Relaxed structures from a DFT study of cyclo[CH2CHCHCHCHCHCHCH] adsorbed on Al-terminated θ-CuAl2(001)

They can include metastable forms and reference structures, such as a clean host or a free molecule. Learned potentials proposed many of the starting structures, and made any amorphous part.

A slab (Al64C8Cu24H9), relaxed in rev-vdW-DF2 with the first 48 atoms held:
105
Lattice="12.0884 0 0 0 12.0884 0 0 0 25" pbc="T T F"
Al 3.979 0.957 6
Al 10.023 0.957 6
Al 0.957 2.065 6
Al 7.001 2.065 6
Al 5.088 3.979 6
Al 11.132 3.979 6
Al 2.065 5.088 6
Al 8.11 5.088 6
Al 3.979 7.001 6
Al 10.023 7.001 6
Al 0.957 8.11 6
Al 7.001 8.11 6
Al 5.088 10.023 6
Al 11.132 10.023 6
Al 2.065 11.132 6
Al 8.11 11.132 6
Cu 0 0 7.218
Cu 6.044 0 7.218
Cu 3.022 3.022 7.218
Cu 9.066 3.022 7.218
Cu 0 6.044 7.218
Cu 6.044 6.044 7.218
Cu 3.022 9.066 7.218
Cu 9.066 9.066 7.218
Al 2.065 0.957 8.435
Al 8.11 0.957 8.435
Al 5.088 2.065 8.435
Al 11.132 2.065 8.435
Al 0.957 3.979 8.435
Al 7.001 3.979 8.435
Al 3.979 5.088 8.435
Al 10.023 5.088 8.435
Al 2.065 7.001 8.435
Al 8.11 7.001 8.435
Al 5.088 8.11 8.435
Al 11.132 8.11 8.435
Al 0.957 10.023 8.435
Al 7.001 10.023 8.435
Al 3.979 11.132 8.435
Al 10.023 11.132 8.435
Cu 0 0 9.653
Cu 6.044 0 9.653
Cu 3.022 3.022 9.653
Cu 9.066 3.022 9.653
Cu 0 6.044 9.653
Cu 6.044 6.044 9.653
Cu 3.022 9.066 9.653
Cu 9.066 9.066 9.653
Al 3.981 0.932 10.758
Al 10.026 0.937 10.82
Al 6.982 2.064 10.817
Al 5.077 3.974 10.841
Al 11.158 3.974 10.814
Al 2.08 5.124 10.76
Al 8.105 5.1 10.815
Al 3.981 7.018 10.835
Al 10.009 7 10.825
Al 6.954 8.121 10.765
Al 5.058 10.017 10.843
Al 11.175 10.012 10.761
Al 2.088 11.117 10.793
Al 8.112 11.127 10.832
Al 0.977 2.065 10.857
Al 0.99 8.108 10.853
Cu 3.025 3.015 12.14
Cu 9.072 3.016 12.126
Cu 5.984 6.038 12.141
Cu 12.086 6.101 12.139
Cu 3.039 9.037 12.119
Cu 9.062 9.07 12.12
Cu 0.071 -0.001 12.157
Cu 6.027 12.028 12.156
Al 2.357 0.742 12.994
Al 3.732 5.243 13.025
Al 11.245 8.324 12.991
Al 6.856 9.798 12.987
Al 8.168 0.891 13.087
Al 5.103 2.03 13.118
Al 11.216 2.147 13.082
Al 6.947 3.917 13.09
Al 0.967 4.046 13.128
Al 9.966 5.144 13.085
Al 8.077 6.982 13.092
Al 10.062 11.141 13.107
Al 1.146 10.119 13.313
Al 1.872 7.204 13.467
Al 4.884 7.899 13.462
Al 4.176 10.827 13.497
C 1.664 7.773 15.503
C 4.921 7.878 15.516
C 3.961 10.378 15.525
C 1.586 9.251 15.621
H 0.657 7.387 15.725
H 5.949 7.498 15.666
C 2.507 10.287 15.675
H 0.565 9.588 15.843
H 2.028 11.257 15.862
H 5.923 9.713 15.985
H 4.269 11.35 15.951
C 4.005 6.888 16.131
C 4.901 9.306 16.096
C 2.651 6.882 16.156
H 2.188 6.014 16.638
H 4.488 6.03 16.614
H 4.718 9.232 17.187

A slab (Al64C8Cu24H9), relaxed in rev-vdW-DF2 with the first 48 atoms held:
105
Lattice="12.0884 0 0 0 12.0884 0 0 0 25" pbc="T T F"
Al 3.979 0.957 6
Al 10.023 0.957 6
Al 0.957 2.065 6
Al 7.001 2.065 6
Al 5.088 3.979 6
Al 11.132 3.979 6
Al 2.065 5.088 6
Al 8.11 5.088 6
Al 3.979 7.001 6
Al 10.023 7.001 6
Al 0.957 8.11 6
Al 7.001 8.11 6
Al 5.088 10.023 6
Al 11.132 10.023 6
Al 2.065 11.132 6
Al 8.11 11.132 6
Cu 0 0 7.218
Cu 6.044 0 7.218
Cu 3.022 3.022 7.218
Cu 9.066 3.022 7.218
Cu 0 6.044 7.218
Cu 6.044 6.044 7.218
Cu 3.022 9.066 7.218
Cu 9.066 9.066 7.218
Al 2.065 0.957 8.435
Al 8.11 0.957 8.435
Al 5.088 2.065 8.435
Al 11.132 2.065 8.435
Al 0.957 3.979 8.435
Al 7.001 3.979 8.435
Al 3.979 5.088 8.435
Al 10.023 5.088 8.435
Al 2.065 7.001 8.435
Al 8.11 7.001 8.435
Al 5.088 8.11 8.435
Al 11.132 8.11 8.435
Al 0.957 10.023 8.435
Al 7.001 10.023 8.435
Al 3.979 11.132 8.435
Al 10.023 11.132 8.435
Cu 0 0 9.653
Cu 6.044 0 9.653
Cu 3.022 3.022 9.653
Cu 9.066 3.022 9.653
Cu 0 6.044 9.653
Cu 6.044 6.044 9.653
Cu 3.022 9.066 9.653
Cu 9.066 9.066 9.653
Al 3.984 0.922 10.787
Al 10.011 0.941 10.8
Al 0.956 2.064 10.848
Al 6.995 2.065 10.816
Al 5.106 3.951 10.793
Al 11.134 3.982 10.84
Al 2.078 5.105 10.796
Al 8.114 5.113 10.807
Al 3.991 7.01 10.827
Al 10.001 7.006 10.819
Al 0.959 8.121 10.823
Al 11.155 10.008 10.802
Al 2.093 11.124 10.779
Al 8.102 11.122 10.83
Al 6.965 8.139 10.887
Al 5.086 10.031 10.928
Cu 0.043 0.008 12.12
Cu 3.009 2.964 12.121
Cu 9.066 3.053 12.127
Cu 6.043 6.034 12.098
Cu 12.061 6.058 12.134
Cu 3.049 9.068 12.142
Cu 9.058 9.063 12.122
Cu 6.043 12.079 12.132
Al 2.306 0.697 13.021
Al 3.92 5.065 13.04
Al 8.17 0.942 13.075
Al 5.112 2.074 13.106
Al 11.162 2.1 13.105
Al 0.928 3.962 13.109
Al 6.957 3.955 13.103
Al 9.876 5.24 13.077
Al 2.084 6.952 13.089
Al 11.184 8.191 13.097
Al 0.993 10.032 13.136
Al 10.037 11.173 13.069
Al 7.061 10.084 13.219
Al 7.997 7.086 13.294
Al 4.976 7.966 13.269
Al 4.204 10.911 13.527
H 4.895 6.448 15.32
C 5.177 7.512 15.322
C 7.218 10.03 15.278
H 8.159 10.589 15.418
C 6.623 7.562 15.627
C 7.485 8.63 15.624
C 4.628 10.711 15.557
H 6.379 11.906 15.786
H 7.061 6.6 15.925
H 8.524 8.393 15.888
H 4.136 11.641 15.893
C 4.085 8.252 15.996
C 6.109 10.848 15.954
C 3.838 9.584 16.078
H 3.3 7.598 16.393
H 2.886 9.853 16.551
H 6.177 10.686 17.049

A slab (Al64C8Cu24H9), relaxed in rev-vdW-DF2 with the first 48 atoms held:
105
Lattice="12.0884 0 0 0 12.0884 0 0 0 25" pbc="T T F"
Al 3.979 0.957 6
Al 10.023 0.957 6
Al 0.957 2.065 6
Al 7.001 2.065 6
Al 5.088 3.979 6
Al 11.132 3.979 6
Al 2.065 5.088 6
Al 8.11 5.088 6
Al 3.979 7.001 6
Al 10.023 7.001 6
Al 0.957 8.11 6
Al 7.001 8.11 6
Al 5.088 10.023 6
Al 11.132 10.023 6
Al 2.065 11.132 6
Al 8.11 11.132 6
Cu 0 0 7.218
Cu 6.044 0 7.218
Cu 3.022 3.022 7.218
Cu 9.066 3.022 7.218
Cu 0 6.044 7.218
Cu 6.044 6.044 7.218
Cu 3.022 9.066 7.218
Cu 9.066 9.066 7.218
Al 2.065 0.957 8.435
Al 8.11 0.957 8.435
Al 5.088 2.065 8.435
Al 11.132 2.065 8.435
Al 0.957 3.979 8.435
Al 7.001 3.979 8.435
Al 3.979 5.088 8.435
Al 10.023 5.088 8.435
Al 2.065 7.001 8.435
Al 8.11 7.001 8.435
Al 5.088 8.11 8.435
Al 11.132 8.11 8.435
Al 0.957 10.023 8.435
Al 7.001 10.023 8.435
Al 3.979 11.132 8.435
Al 10.023 11.132 8.435
Cu 0 0 9.653
Cu 6.044 0 9.653
Cu 3.022 3.022 9.653
Cu 9.066 3.022 9.653
Cu 0 6.044 9.653
Cu 6.044 6.044 9.653
Cu 3.022 9.066 9.653
Cu 9.066 9.066 9.653
Al 8.107 11.17 10.747
Al 3.956 0.952 10.817
Al 10.003 0.973 10.807
Al 0.926 2.066 10.768
Al 7.019 2.074 10.846
Al 5.124 3.971 10.79
Al 11.127 3.957 10.812
Al 2.081 5.091 10.826
Al 3.982 6.99 10.826
Al 10.007 6.96 10.758
Al 0.942 8.108 10.818
Al 6.981 8.139 10.799
Al 5.093 10.038 10.83
Al 11.132 10.01 10.837
Al 2.054 11.14 10.827
Al 8.11 5.064 10.85
Cu 6.033 0.049 12.138
Cu 3.01 3.021 12.11
Cu 0.009 5.99 12.142
Cu 6.081 6.045 12.144
Cu 3.027 9.072 12.135
Cu 9.068 9.091 12.104
Cu 9.076 3.034 12.15
Cu 12.027 12.072 12.15
Al 5.156 2.215 13.019
Al 0.834 3.78 12.999
Al 8.258 6.94 12.951
Al 9.76 11.316 12.958
Al 2.005 0.971 13.121
Al 3.995 5.091 13.106
Al 2.128 6.947 13.091
Al 11.112 8.059 13.109
Al 5.18 8.202 13.081
Al 0.881 9.932 13.091
Al 7.027 10.094 13.122
Al 3.896 11.215 13.089
Al 10.988 1.953 13.333
Al 7.094 4.066 13.344
Al 10.109 5.01 13.263
Al 7.912 1.187 13.422
C 8.065 1.543 15.521
C 7.479 4.155 15.46
C 10.034 4.711 15.623
C 8.641 4.978 15.564
H 8.428 6.051 15.597
H 9.744 0.246 15.719
C 9.476 1.306 15.66
C 10.61 2.139 15.683
C 10.833 3.549 15.739
H 6.589 4.752 15.718
H 7.521 0.636 15.837
H 10.617 5.627 15.791
H 11.531 1.577 15.89
H 11.888 3.789 15.901
H 6.29 2.531 16.103
C 7.366 2.771 16.096
H 7.667 2.867 17.161

A slab (Al64C8Cu24H9), relaxed in rev-vdW-DF2 with the first 48 atoms held:
105
Lattice="12.0884 0 0 0 12.0884 0 0 0 25" pbc="T T F"
Al 3.979 0.957 6
Al 10.023 0.957 6
Al 0.957 2.065 6
Al 7.001 2.065 6
Al 5.088 3.979 6
Al 11.132 3.979 6
Al 2.065 5.088 6
Al 8.11 5.088 6
Al 3.979 7.001 6
Al 10.023 7.001 6
Al 0.957 8.11 6
Al 7.001 8.11 6
Al 5.088 10.023 6
Al 11.132 10.023 6
Al 2.065 11.132 6
Al 8.11 11.132 6
Cu 0 0 7.218
Cu 6.044 0 7.218
Cu 3.022 3.022 7.218
Cu 9.066 3.022 7.218
Cu 0 6.044 7.218
Cu 6.044 6.044 7.218
Cu 3.022 9.066 7.218
Cu 9.066 9.066 7.218
Al 2.065 0.957 8.435
Al 8.11 0.957 8.435
Al 5.088 2.065 8.435
Al 11.132 2.065 8.435
Al 0.957 3.979 8.435
Al 7.001 3.979 8.435
Al 3.979 5.088 8.435
Al 10.023 5.088 8.435
Al 2.065 7.001 8.435
Al 8.11 7.001 8.435
Al 5.088 8.11 8.435
Al 11.132 8.11 8.435
Al 0.957 10.023 8.435
Al 7.001 10.023 8.435
Al 3.979 11.132 8.435
Al 10.023 11.132 8.435
Cu 0 0 9.653
Cu 6.044 0 9.653
Cu 3.022 3.022 9.653
Cu 9.066 3.022 9.653
Cu 0 6.044 9.653
Cu 6.044 6.044 9.653
Cu 3.022 9.066 9.653
Cu 9.066 9.066 9.653
Al 3.984 0.934 10.815
Al 7.038 2.031 10.825
Al 0.965 2.078 10.814
Al 5.13 3.94 10.812
Al 11.15 3.982 10.802
Al 2.092 5.11 10.798
Al 8.122 5.1 10.801
Al 3.986 7.005 10.844
Al 10.002 6.998 10.81
Al 6.997 8.13 10.819
Al 0.922 8.153 10.808
Al 5.115 10.014 10.805
Al 11.098 10.059 10.827
Al 2.079 11.149 10.804
Al 9.981 0.919 10.895
Al 8.115 11.125 10.942
Cu 12.064 0.023 12.138
Cu 3.048 3.003 12.122
Cu 9.074 3.017 12.101
Cu 6.035 6.034 12.128
Cu 12.078 6.069 12.111
Cu 3.012 9.059 12.116
Cu 9.043 9.07 12.139
Cu 6.078 12.063 12.132
Al 11.282 2.223 13.015
Al 5.207 8.244 13.034
Al 2.133 0.887 13.092
Al 5.095 2.054 13.13
Al 6.977 3.959 13.091
Al 1.03 4.056 13.145
Al 3.937 5.108 13.093
Al 9.994 5.112 13.104
Al 2.089 6.965 13.089
Al 8.121 6.964 13.113
Al 11.156 8.133 13.093
Al 0.949 10.016 13.092
Al 3.992 11.111 13.118
Al 7.807 1.23 13.406
Al 7.089 10.102 13.417
Al 10.252 10.877 13.361
H 9.842 1.552 14.687
C 9.007 0.892 15.023
C 9.631 11.57 15.163
C 7.334 10.354 15.452
H 7.017 9.327 15.718
H 5.253 10.816 15.722
H 10.582 11.687 15.726
C 6.252 11.251 15.88
H 9.278 9.6 15.958
C 8.764 10.578 15.95
C 8.493 1.511 16.277
C 6.229 0.393 16.468
H 9.144 2.258 16.749
H 5.231 0.748 16.752
C 7.305 1.276 16.881
H 8.72 10.901 17.008
H 7.078 1.883 17.765

A slab (Al64C8Cu24H9), relaxed in rev-vdW-DF2 with the first 48 atoms held:
105
Lattice="12.0884 0 0 0 12.0884 0 0 0 25" pbc="T T F"
Al 3.979 0.957 6
Al 10.023 0.957 6
Al 0.957 2.065 6
Al 7.001 2.065 6
Al 5.088 3.979 6
Al 11.132 3.979 6
Al 2.065 5.088 6
Al 8.11 5.088 6
Al 3.979 7.001 6
Al 10.023 7.001 6
Al 0.957 8.11 6
Al 7.001 8.11 6
Al 5.088 10.023 6
Al 11.132 10.023 6
Al 2.065 11.132 6
Al 8.11 11.132 6
Cu 0 0 7.218
Cu 6.044 0 7.218
Cu 3.022 3.022 7.218
Cu 9.066 3.022 7.218
Cu 0 6.044 7.218
Cu 6.044 6.044 7.218
Cu 3.022 9.066 7.218
Cu 9.066 9.066 7.218
Al 2.065 0.957 8.435
Al 8.11 0.957 8.435
Al 5.088 2.065 8.435
Al 11.132 2.065 8.435
Al 0.957 3.979 8.435
Al 7.001 3.979 8.435
Al 3.979 5.088 8.435
Al 10.023 5.088 8.435
Al 2.065 7.001 8.435
Al 8.11 7.001 8.435
Al 5.088 8.11 8.435
Al 11.132 8.11 8.435
Al 0.957 10.023 8.435
Al 7.001 10.023 8.435
Al 3.979 11.132 8.435
Al 10.023 11.132 8.435
Cu 0 0 9.653
Cu 6.044 0 9.653
Cu 3.022 3.022 9.653
Cu 9.066 3.022 9.653
Cu 0 6.044 9.653
Cu 6.044 6.044 9.653
Cu 3.022 9.066 9.653
Cu 9.066 9.066 9.653
Al 8.148 5.085 10.747
Al 10.019 0.934 10.817
Al 3.968 0.96 10.826
Al 0.949 2.102 10.79
Al 7.016 2.071 10.83
Al 5.117 3.959 10.8
Al 11.14 3.997 10.847
Al 2.042 5.088 10.85
Al 3.937 6.985 10.758
Al 10.039 6.981 10.806
Al 0.934 8.105 10.812
Al 6.988 8.109 10.837
Al 5.086 10.009 10.818
Al 11.132 9.993 10.768
Al 2.069 11.148 10.827
Al 8.118 11.12 10.827
Cu 6.05 0.006 12.135
Cu 9.115 3.011 12.138
Cu 3.023 3.06 12.145
Cu 6.068 6.046 12.104
Cu 2.967 9.075 12.143
Cu -0.001 12.076 12.11
Cu 0.011 6.054 12.151
Cu 9.049 9.005 12.15
Al 11.283 2.135 13.018
Al 3.915 5.239 12.951
Al 8.294 6.737 12.958
Al 0.757 9.899 12.999
Al 8.193 0.874 13.089
Al 2.07 0.973 13.106
Al 5.18 2.158 13.081
Al 7.072 4.006 13.122
Al 5.037 8.091 13.109
Al 6.911 9.947 13.092
Al 10.037 11.071 13.121
Al 3.926 11.194 13.091
Al 1.045 4.074 13.346
Al 1.983 7.09 13.266
Al 11.017 7.965 13.334
Al 10.253 4.889 13.423
C 1.131 4.459 15.465
C 10.606 5.036 15.523
H 3.025 5.414 15.6
C 1.95 5.623 15.568
C 1.68 7.015 15.627
H 1.732 3.57 15.72
C 10.365 6.446 15.664
H 9.304 6.71 15.721
C 11.194 7.583 15.688
C 0.515 7.81 15.744
H 9.701 4.489 15.837
H 2.593 7.602 15.795
H 10.629 8.502 15.893
H 0.751 8.866 15.905
H 11.6 3.264 16.104
C 11.836 4.34 16.099
H 11.93 4.64 17.164
